Relaxed structures from a DFT study of Co on Ge's site at the 90° Shockley partial in Ge (Fd-3m)

They can include metastable forms and reference structures, such as a clean host or a free molecule. Learned potentials proposed many of the starting structures, and made any amorphous part.

The defect in the dipole's cell (CoGe575, charge -2, net moment 1 μB), relaxed in r2SCAN:
576
Lattice="19.6782 -19.7375 0.0104 21.9969 19.7375 -0.0297 0 0 16.0607" pbc="T T T"
Ge 20.498 -16.858 0.014
Ge 22.78 -16.018 0.013
Ge 15.718 -13.593 0.009
Ge 22.696 -13.558 0.009
Ge 18.037 -12.752 0.012
Ge 24.975 -12.687 0.007
Ge 11.007 -10.318 0.016
Ge 18.019 -10.282 0.009
Ge 24.958 -10.243 0.003
Ge 20.343 -9.454 0.007
Ge 20.385 -6.99 0.007
Ge 27.294 -6.972 -0.006
Ge 15.736 -6.166 0.002
Ge 22.712 -6.16 0.002
Ge 29.6 -6.158 0.015
Ge 8.616 -6.148 0.009
Ge 8.532 -3.671 -0.002
Ge 15.843 -3.695 0.003
Ge 22.832 -3.698 0.002
Ge 29.677 -3.706 0.02
Ge 3.829 -2.877 0.02
Ge 18.218 -2.883 0.001
Ge 25.167 -2.867 -0.01
Ge 18.536 -0.43 0.009
Ge 1.125 0.412 0.03
Ge 20.874 0.413 -0.011
Ge 35.478 2.767 -0.017
Ge 7.673 2.919 -0.005
Ge 21.162 2.867 0.001
Ge 14.36 3.018 0.016
Ge 23.509 3.697 0
Ge 37.781 3.673 -0.008
Ge 16.664 3.763 0.003
Ge 30.642 6.061 0.016
Ge 16.723 6.199 0.004
Ge 23.616 6.159 -0.001
Ge 32.987 6.91 -0.014
Ge 19.03 7.003 -0.002
Ge 25.959 6.969 0.001
Ge 25.986 9.439 -0.002
Ge 19.05 9.451 -0.001
Ge 14.46 10.265 0.018
Ge 21.354 10.28 -0.008
Ge 28.32 10.257 0.008
Ge 14.431 12.698 0.044
Ge 21.316 12.737 -0.011
Ge 28.292 12.735 -0.005
Ge 16.723 13.507 -0.016
Ge 23.621 13.564 -0.012
Ge 23.523 16.024 -0.015
Ge 18.89 16.834 -0.019
Ge 31.959 -2.829 0.11
Ge 3.492 -0.413 0.082
Ge 7.952 0.449 0.072
Ge 13.929 0.639 0.275
Ge 32.591 -0.431 0.682
Ge 11.608 0.648 1.306
Ge 34.833 -0.623 1.784
Ge 11.044 3.001 1.841
Ge 12.202 -6.089 1.943
Ge 12.24 -3.582 1.875
Ge 24.358 0.406 1.942
Ge 8.718 7.075 1.936
Ge 17.03 -16.864 2.013
Ge 19.326 -16.023 2.022
Ge 19.228 -13.564 2.016
Ge 26.126 -13.523 1.998
Ge 14.494 -12.812 2.016
Ge 21.532 -12.734 2.014
Ge 14.501 -10.312 2.01
Ge 21.506 -10.276 2.011
Ge 28.384 -10.24 1.98
Ge 16.84 -9.471 2.019
Ge 30.697 -9.481 1.999
Ge 9.84 -9.446 2.024
Ge 23.81 -9.436 2.011
Ge 30.698 -7.061 2.003
Ge 16.882 -6.99 2.021
Ge 23.847 -6.984 2.01
Ge 9.847 -6.934 2.012
Ge 19.228 -6.173 2.016
Ge 26.157 -6.16 2.001
Ge 5.035 -3.688 2.033
Ge 19.343 -3.705 2.02
Ge 26.262 -3.706 2.002
Ge 35.241 -3.016 2.012
Ge 21.694 -2.876 2.007
Ge 28.575 -2.899 2.03
Ge 7.358 -2.828 2.043
Ge 14.686 -2.821 1.987
Ge 21.984 -0.42 1.993
Ge 28.844 -0.437 1.969
Ge 17.5 0.419 2.037
Ge 39.349 0.409 1.968
Ge 4.262 2.887 2.014
Ge 17.724 2.877 2.014
Ge 24.662 2.86 2.001
Ge 34.148 3.499 1.991
Ge 27.053 3.643 1.994
Ge 20.046 3.7 2.01
Ge 6.508 3.771 1.98
Ge 13.273 3.898 1.997
Ge 34.151 6.026 1.99
Ge 27.131 6.125 2.001
Ge 20.15 6.158 2.005
Ge 13.3 6.304 2.009
Ge 29.494 6.917 2.033
Ge 15.611 7.035 2.011
Ge 22.47 6.991 2.004
Ge 29.507 9.421 2.016
Ge 15.613 9.463 2.018
Ge 22.503 9.454 2.003
Ge 17.909 10.276 2.007
Ge 24.824 10.279 2.001
Ge 17.868 12.718 2.003
Ge 24.797 12.746 1.999
Ge 20.153 13.555 1.998
Ge 27.118 13.581 2.001
Ge 20.051 16.006 1.986
Ge 22.329 16.847 1.99
Ge 22.004 19.309 1.995
Ge 32.976 -6.236 2.081
Ge 32.956 -3.801 2.111
Ge 15.184 -0.388 2.084
Ge 4.668 0.435 2.089
Ge 31.677 2.755 2.096
Ge 7.084 -0.356 2.197
Ge 31.141 0.333 2.458
Ge 11.746 -0.359 3.61
Ge 35.812 0.355 3.844
Ge 11.136 -2.768 3.91
Ge 38.204 -0.435 3.949
Ge 27.686 0.378 3.945
Ge 9.887 3.857 3.862
Ge 9.874 6.281 3.92
Ge 20.506 -16.853 4.029
Ge 22.785 -16.012 4.031
Ge 15.725 -13.59 4.019
Ge 22.689 -13.56 4.023
Ge 18.045 -12.755 4.023
Ge 24.977 -12.726 4.016
Ge 11.008 -10.313 4.028
Ge 18.024 -10.288 4.021
Ge 24.944 -10.282 4.014
Ge 20.346 -9.462 4.019
Ge 27.237 -9.459 3.996
Ge 13.336 -9.437 4.008
Ge 20.386 -6.999 4.019
Ge 27.245 -7.031 4.007
Ge 13.356 -6.931 3.986
Ge 29.555 -6.294 4.008
Ge 22.706 -6.165 4.016
Ge 8.686 -6.059 4.031
Ge 15.719 -6.136 4.027
Ge 29.584 -3.888 4.02
Ge 36.344 -3.782 4.039
Ge 15.798 -3.653 4.034
Ge 22.818 -3.707 4.012
Ge 8.674 -3.536 4.024
Ge 3.801 -2.886 4.03
Ge 18.195 -2.867 4.029
Ge 25.141 -2.881 4.006
Ge 3.47 -0.422 4.035
Ge 25.369 -0.423 3.991
Ge 1.14 0.421 4.008
Ge 20.881 0.413 4.034
Ge 28.17 2.814 4.041
Ge 35.484 2.821 3.975
Ge 14.296 2.907 3.981
Ge 21.168 2.868 4.016
Ge 7.621 3.017 4.015
Ge 16.61 3.707 4.016
Ge 23.515 3.697 4.005
Ge 37.805 3.678 3.988
Ge 16.702 6.16 4.015
Ge 23.624 6.165 4.007
Ge 32.999 6.914 4.008
Ge 19.013 6.977 4.012
Ge 25.969 6.981 4.002
Ge 12.162 7.076 4.013
Ge 19.041 9.429 4.009
Ge 12.157 9.495 4.017
Ge 26.003 9.461 4.005
Ge 14.469 10.256 4.03
Ge 21.344 10.268 4.01
Ge 28.342 10.299 4.011
Ge 21.308 12.726 4.005
Ge 28.339 12.794 4.005
Ge 16.729 13.517 4.024
Ge 23.61 13.554 4.004
Ge 23.505 16.012 3.997
Ge 18.908 16.846 3.998
Ge 18.509 -0.413 4.086
Ge 14.042 0.443 4.065
Ge 30.614 3.577 4.14
Ge 30.641 6.08 4.081
Ge 14.45 12.681 4.052
Ge 31.814 -2.987 4.161
Ge 8.05 0.628 4.301
Ge 31.228 -0.647 4.744
Ge 10.361 0.64 5.342
Ge 28.918 -0.639 5.778
Ge 34.92 -0.452 5.948
Ge 10.922 2.982 5.87
Ge 17.013 -16.867 6.035
Ge 19.315 -16.032 6.038
Ge 19.221 -13.571 6.036
Ge 26.122 -13.51 6.039
Ge 14.551 -12.751 6.029
Ge 21.526 -12.745 6.033
Ge 14.528 -10.271 6.015
Ge 21.495 -10.287 6.031
Ge 28.389 -10.255 5.999
Ge 16.862 -9.452 6.027
Ge 23.799 -9.458 6.022
Ge 30.689 -9.457 6.034
Ge 9.841 -9.449 6.038
Ge 16.897 -6.982 6.023
Ge 23.825 -7.01 6.025
Ge 30.687 -7.036 6.04
Ge 9.848 -6.943 6.035
Ge 19.24 -6.17 6.025
Ge 26.13 -6.202 6.017
Ge 12.197 -6.096 6.011
Ge 26.193 -3.766 6.021
Ge 5.016 -3.708 6.029
Ge 19.354 -3.708 6.025
Ge 12.228 -3.591 5.986
Ge 28.495 -3.021 6.006
Ge 21.702 -2.875 6.023
Ge 35.182 -2.925 6.02
Ge 7.319 -2.823 6.021
Ge 21.993 -0.422 6.035
Ge 24.324 0.423 6.016
Ge 39.364 0.408 5.956
Ge 4.265 2.899 6.029
Ge 17.708 2.87 6.029
Ge 24.638 2.876 6.023
Ge 13.233 3.743 5.998
Ge 20.04 3.692 6.022
Ge 27.011 3.686 6.021
Ge 34.318 3.656 6.026
Ge 6.517 3.792 6.043
Ge 34.228 6.133 6.015
Ge 13.269 6.189 6.005
Ge 20.147 6.153 6.02
Ge 27.111 6.157 6.021
Ge 8.732 7.049 5.956
Ge 15.577 6.988 6.022
Ge 22.47 6.981 6.017
Ge 29.464 6.971 6.049
Ge 15.598 9.427 6.032
Ge 22.501 9.444 6.016
Ge 29.496 9.457 6.028
Ge 17.902 10.241 6.018
Ge 24.823 10.266 6.014
Ge 17.877 12.682 6.014
Ge 24.79 12.734 6.01
Ge 20.154 13.553 6.012
Ge 27.108 13.564 6.011
Ge 20.065 16.012 6.007
Ge 22.345 16.851 6.009
Ge 22.046 19.319 5.991
Ge 32.989 -6.267 6.074
Ge 32.962 -3.846 6.115
Ge 14.642 -2.818 6.069
Ge 6.801 -0.384 6.13
Ge 4.494 0.43 6.07
Ge 17.333 0.425 6.099
Ge 31.991 2.799 6.132
Ge 14.904 -0.35 6.205
Ge 32.642 0.386 6.409
Ge 10.231 -0.391 7.621
Ge 10.856 -2.805 7.917
Ge 27.933 0.35 7.864
Ge 36.034 0.369 7.945
Ge 9.889 3.842 7.912
Ge 22.78 -16.02 8.047
Ge 15.73 -13.575 8.047
Ge 22.693 -13.561 8.042
Ge 18.048 -12.744 8.046
Ge 24.972 -12.693 8.038
Ge 11.01 -10.305 8.048
Ge 18.023 -10.275 8.042
Ge 24.951 -10.249 8.034
Ge 13.347 -9.462 8.027
Ge 20.345 -9.453 8.039
Ge 27.253 -9.429 8.008
Ge 13.383 -6.972 8.003
Ge 20.383 -6.989 8.04
Ge 27.279 -6.989 8.024
Ge 15.739 -6.163 8.034
Ge 22.708 -6.162 8.035
Ge 29.587 -6.188 8.045
Ge 8.616 -6.147 8.041
Ge 36.333 -3.8 8.004
Ge 8.532 -3.67 8.029
Ge 15.845 -3.693 8.035
Ge 22.819 -3.7 8.037
Ge 18.22 -2.882 8.035
Ge 25.15 -2.873 8.027
Ge 18.539 -0.429 8.045
Ge 25.519 -0.426 7.963
Ge 38.341 -0.438 7.993
Ge 20.878 0.412 8.031
Ge 28.209 2.819 7.989
Ge 35.516 2.81 8.044
Ge 7.672 2.918 8.026
Ge 21.158 2.866 8.034
Ge 14.359 3.018 8.047
Ge 23.504 3.697 8.034
Ge 37.819 3.694 8.032
Ge 16.662 3.763 8.033
Ge 30.645 6.095 8.036
Ge 16.722 6.2 8.034
Ge 23.613 6.16 8.03
Ge 9.866 6.265 7.965
Ge 33 6.926 8.024
Ge 12.165 7.04 8.008
Ge 19.03 7 8.029
Ge 25.955 6.973 8.033
Ge 19.051 9.447 8.03
Ge 25.984 9.443 8.028
Ge 12.162 9.462 8.015
Ge 14.467 10.245 8.042
Ge 21.354 10.28 8.023
Ge 28.317 10.263 8.04
Ge 21.317 12.737 8.022
Ge 28.29 12.74 8.026
Ge 16.73 13.503 8.01
Ge 23.622 13.564 8.02
Ge 23.525 16.025 8.02
Ge 18.903 16.832 8.011
Ge 20.497 -16.858 8.051
Ge 29.626 -3.742 8.05
Ge 3.83 -2.876 8.054
Ge 3.492 -0.412 8.12
Ge 1.123 0.413 8.075
Ge 7.951 0.449 8.103
Ge 30.624 3.597 8.062
Ge 14.446 12.673 8.067
Ge 31.942 -2.996 8.16
Ge 13.929 0.639 8.306
Ge 32.513 -0.651 8.657
Ge 11.608 0.647 9.336
Ge 34.788 -0.635 9.781
Ge 12.24 -3.582 9.906
Ge 11.043 3 9.872
Ge 26.125 -13.525 10.03
Ge 21.531 -12.736 10.048
Ge 14.502 -10.31 10.044
Ge 21.505 -10.277 10.044
Ge 28.381 -10.244 10.013
Ge 30.693 -9.487 10.032
Ge 23.809 -9.437 10.044
Ge 30.691 -7.067 10.04
Ge 23.846 -6.984 10.042
Ge 9.848 -6.935 10.044
Ge 26.156 -6.161 10.033
Ge 12.202 -6.089 9.975
Ge 26.258 -3.707 10.035
Ge 35.235 -3.028 10.029
Ge 21.696 -2.875 10.046
Ge 14.686 -2.82 10.02
Ge 22 -0.42 10.036
Ge 28.807 -0.44 9.992
Ge 24.381 0.404 9.997
Ge 39.334 0.403 10.045
Ge 4.262 2.886 10.048
Ge 17.723 2.879 10.046
Ge 24.667 2.86 10.027
Ge 34.16 3.506 10.045
Ge 27.057 3.643 10.029
Ge 20.046 3.701 10.043
Ge 6.507 3.77 10.012
Ge 13.273 3.898 10.028
Ge 34.153 6.032 10.031
Ge 27.132 6.125 10.027
Ge 20.15 6.158 10.038
Ge 13.3 6.303 10.04
Ge 15.611 7.034 10.043
Ge 22.47 6.991 10.037
Ge 8.717 7.071 9.968
Ge 29.507 9.422 10.043
Ge 22.502 9.453 10.034
Ge 17.908 10.275 10.035
Ge 24.824 10.278 10.034
Ge 17.868 12.716 10.034
Ge 24.797 12.746 10.031
Ge 20.153 13.555 10.03
Ge 27.118 13.581 10.034
Ge 20.05 16.006 10.025
Ge 22.329 16.846 10.025
Ge 21.996 19.308 10.044
Ge 17.028 -16.867 10.065
Ge 19.325 -16.025 10.06
Ge 19.227 -13.566 10.053
Ge 14.496 -12.81 10.054
Ge 16.84 -9.471 10.052
Ge 9.841 -9.446 10.059
Ge 16.883 -6.989 10.055
Ge 32.989 -6.304 10.109
Ge 19.229 -6.172 10.051
Ge 5.035 -3.688 10.066
Ge 19.344 -3.704 10.055
Ge 28.572 -2.902 10.068
Ge 7.359 -2.828 10.075
Ge 15.185 -0.388 10.117
Ge 4.671 0.435 10.123
Ge 17.5 0.42 10.072
Ge 31.684 2.788 10.144
Ge 29.494 6.918 10.07
Ge 15.614 9.461 10.053
Ge 32.981 -3.892 10.155
Ge 7.086 -0.356 10.229
Ge 31.104 0.371 10.317
Ge 11.745 -0.359 11.64
Ge 11.136 -2.768 11.941
Ge 9.887 3.856 11.893
Ge 24.979 -12.721 12.048
Ge 24.95 -10.275 12.046
Ge 13.332 -9.443 12.043
Ge 27.242 -9.448 12.028
Ge 27.26 -7.015 12.039
Ge 13.355 -6.935 12.018
Ge 29.567 -6.262 12.043
Ge 22.711 -6.162 12.05
Ge 22.831 -3.704 12.048
Ge 25.159 -2.874 12.046
Ge 25.438 -0.421 12.038
Ge 38.113 -0.447 11.995
Ge 35.654 0.284 11.968
Ge 1.143 0.421 12.045
Ge 27.78 0.378 12.042
Ge 35.441 2.771 12.045
Ge 14.296 2.907 12.012
Ge 21.173 2.868 12.046
Ge 7.622 3.016 12.046
Ge 16.609 3.709 12.049
Ge 23.522 3.695 12.037
Ge 37.767 3.651 12.028
Ge 16.701 6.163 12.05
Ge 23.628 6.163 12.038
Ge 9.874 6.279 11.952
Ge 19.012 6.98 12.043
Ge 25.974 6.976 12.035
Ge 12.161 7.075 12.044
Ge 19.039 9.431 12.04
Ge 26.005 9.456 12.035
Ge 21.343 10.268 12.042
Ge 28.344 10.292 12.044
Ge 21.306 12.725 12.038
Ge 28.34 12.789 12.036
Ge 16.722 13.517 12.049
Ge 23.609 13.552 12.036
Ge 23.502 16.01 12.031
Ge 18.895 16.846 12.03
Ge 20.507 -16.854 12.065
Ge 22.786 -16.01 12.064
Ge 15.708 -13.613 12.059
Ge 22.691 -13.557 12.055
Ge 18.031 -12.766 12.058
Ge 11.006 -10.324 12.061
Ge 18.019 -10.296 12.054
Ge 20.343 -9.465 12.052
Ge 20.389 -7 12.051
Ge 8.686 -6.061 12.062
Ge 15.717 -6.138 12.059
Ge 29.62 -3.846 12.06
Ge 36.333 -3.783 12.074
Ge 15.798 -3.654 12.066
Ge 8.674 -3.538 12.055
Ge 31.869 -2.974 12.145
Ge 3.8 -2.888 12.062
Ge 18.194 -2.867 12.062
Ge 3.472 -0.423 12.068
Ge 18.513 -0.413 12.119
Ge 14.04 0.444 12.095
Ge 20.888 0.412 12.07
Ge 28.194 2.825 12.062
Ge 30.639 6.054 12.103
Ge 32.989 6.901 12.051
Ge 12.155 9.494 12.05
Ge 14.469 10.249 12.069
Ge 14.449 12.67 12.104
Ge 30.629 3.553 12.239
Ge 8.053 0.627 12.332
Ge 31.6 -0.538 12.546
Ge 10.363 0.64 13.374
Ge 29.174 -0.558 13.845
Ge 10.923 2.982 13.901
Ge 14.514 -10.299 14.046
Ge 28.388 -10.254 14.03
Ge 26.155 -6.169 14.048
Ge 12.195 -6.098 14.041
Ge 12.227 -3.593 14.016
Ge 28.566 -2.93 14.046
Ge 34.56 -0.504 14.041
Ge 24.352 0.417 14.048
Ge 39.335 0.394 13.977
Ge 13.234 3.743 14.029
Ge 34.188 6.049 14.049
Ge 13.269 6.19 14.036
Ge 20.148 6.155 14.05
Ge 22.473 6.98 14.047
Ge 8.732 7.051 13.986
Ge 22.502 9.443 14.046
Ge 17.899 10.246 14.049
Ge 24.825 10.263 14.045
Ge 17.869 12.687 14.045
Ge 24.791 12.731 14.04
Ge 20.148 13.554 14.043
Ge 27.11 13.56 14.042
Ge 20.054 16.011 14.039
Ge 22.335 16.849 14.038
Ge 22.028 19.316 14.014
Ge 16.999 -16.879 14.066
Ge 19.304 -16.037 14.068
Ge 19.219 -13.575 14.066
Ge 26.123 -13.509 14.069
Ge 14.51 -12.789 14.061
Ge 21.525 -12.742 14.064
Ge 21.501 -10.282 14.061
Ge 9.839 -9.455 14.069
Ge 16.849 -9.467 14.057
Ge 30.685 -9.453 14.064
Ge 23.806 -9.445 14.053
Ge 16.893 -6.992 14.054
Ge 23.845 -6.993 14.056
Ge 30.684 -7.032 14.073
Ge 9.847 -6.948 14.065
Ge 19.237 -6.174 14.056
Ge 32.973 -6.244 14.11
Ge 5.017 -3.711 14.058
Ge 19.356 -3.71 14.055
Ge 26.257 -3.725 14.051
Ge 21.707 -2.875 14.054
Ge 35.186 -2.909 14.053
Ge 7.319 -2.825 14.051
Ge 14.64 -2.819 14.099
Ge 22.012 -0.422 14.065
Ge 4.5 0.431 14.099
Ge 17.33 0.425 14.127
Ge 4.268 2.899 14.059
Ge 17.71 2.871 14.059
Ge 24.65 2.873 14.053
Ge 34.179 3.542 14.064
Ge 20.043 3.694 14.051
Ge 27.023 3.677 14.052
Ge 6.518 3.793 14.074
Ge 27.118 6.148 14.053
Ge 15.576 6.991 14.058
Ge 29.474 6.953 14.081
Ge 15.595 9.431 14.073
Ge 29.498 9.441 14.058
Ge 32.962 -3.822 14.153
Ge 6.804 -0.385 14.16
Ge 14.902 -0.35 14.234
Ge 31.895 2.453 14.171
Co 32.354 0.16 14.519
Ge 10.231 -0.391 15.652
Ge 10.856 -2.805 15.947
Ge 35.958 0.325 15.904
Ge 27.988 0.354 15.887
Ge 9.89 3.844 15.943
Ge 27.259 -9.416 16.038
Ge 13.381 -6.977 16.031
Ge 36.32 -3.802 16.034
Ge 25.557 -0.423 15.999
Ge 38.29 -0.441 16.002
Ge 28.219 2.823 16.032
Ge 30.634 3.558 16.04
Ge 9.867 6.266 15.995
Ge 12.165 7.042 16.037
Ge 12.161 9.464 16.043
Ge 13.342 -9.468 16.054
